Relaxed crystal structures

ZrFe10Si2 (Immm), relaxed in r2SCAN:
{"group": "Immm", "cell": {"a": 4.74, "b": 8.235, "c": 8.294}, "sites": [["Zr", "2a", 0, 0, 0], ["Fe", "4g", 0, 0.3535, 0], ["Fe", "4h", 0, 0.2978, 0.5], ["Fe", "4i", 0, 0, 0.3584], ["Fe", "8k", 0.25, 0.25, 0.25], ["Si", "4j", 0.5, 0, 0.229]]}

Zr2Fe3Ir (P63/mmc), relaxed in r2SCAN:
{"group": "P6_3/mmc", "cell": {"a": 4.996, "c": 8.441}, "sites": [["Zr", "4f", "1/3", "2/3", 0.0631], ["Fe", "6h", 0.8285, 0.657, 0.25], ["Ir", "2a", 0, 0, 0]]}
